Relaxed structures: P21/c As2Se3(010) on Fm-3m PbSe(110)

1 cell of As2Se3(010) on 2 of PbSe(110), with [100] along [1-10]; the film is strained by +1.7% and +0.6% in the plane and −0.5% along its normal. The learned potential PET-MAD placed the film on the substrate, for up to three pairs of terminations. DFT then relaxed up to 6 Å on each side of the interface, with the rest of the substrate held and the rest of the film rigid, and the same atoms of each slab alone.

The strained slab of P21/c As2Se3(010) alone (20 As and 30 Se atoms), relaxed in r2SCAN+rVV10:
50
Lattice="4.3452 0 0 0 12.2901 0 0 0 36" pbc="T T F"
Se 2.184 0.876 6.51
Se 2.211 6.34 6.663
As 3.713 11.472 7.337
Se 0.191 3.632 7.532
As 3.741 8.045 7.482
Se 2.35 9.774 8.505
As 1.577 1.911 8.59
As 1.548 5.286 8.704
Se 0.017 0.231 9.385
Se 0.027 7.012 9.559
Se 4.044 3.417 11.442
Se 4.044 10.143 11.713
As 2.503 5.106 12.319
Se 1.695 0.599 12.533
As 2.47 8.495 12.526
As 0.295 2.354 13.536
Se 3.872 6.746 13.535
As 0.328 11.245 13.748
Se 1.871 3.998 14.35
Se 1.875 9.56 14.62
Se 2.07 0.869 16.41
Se 2.083 6.445 16.681
As 3.613 11.475 17.285
Se 0.079 3.69 17.49
As 3.657 8.092 17.494
As 1.487 1.944 18.502
Se 2.25 9.837 18.505
As 1.443 5.329 18.706
Se 4.253 0.299 19.311
Se 4.247 7.014 19.583
Se 4.044 3.417 21.372
Se 4.044 10.143 21.644
As 2.503 5.106 22.25
Se 1.695 0.599 22.464
As 2.47 8.495 22.457
As 0.295 2.354 23.466
Se 3.872 6.746 23.465
As 0.328 11.245 23.678
Se 1.871 3.998 24.281
Se 1.875 9.56 24.551
Se 2.158 0.839 26.438
Se 2.166 6.386 26.604
As 3.705 11.432 27.307
As 3.735 8.053 27.429
Se 0.146 3.626 27.53
As 1.559 1.891 28.519
Se 2.332 9.78 28.461
As 1.535 5.327 28.655
Se 4.344 0.215 29.345
Se 4.32 6.997 29.498
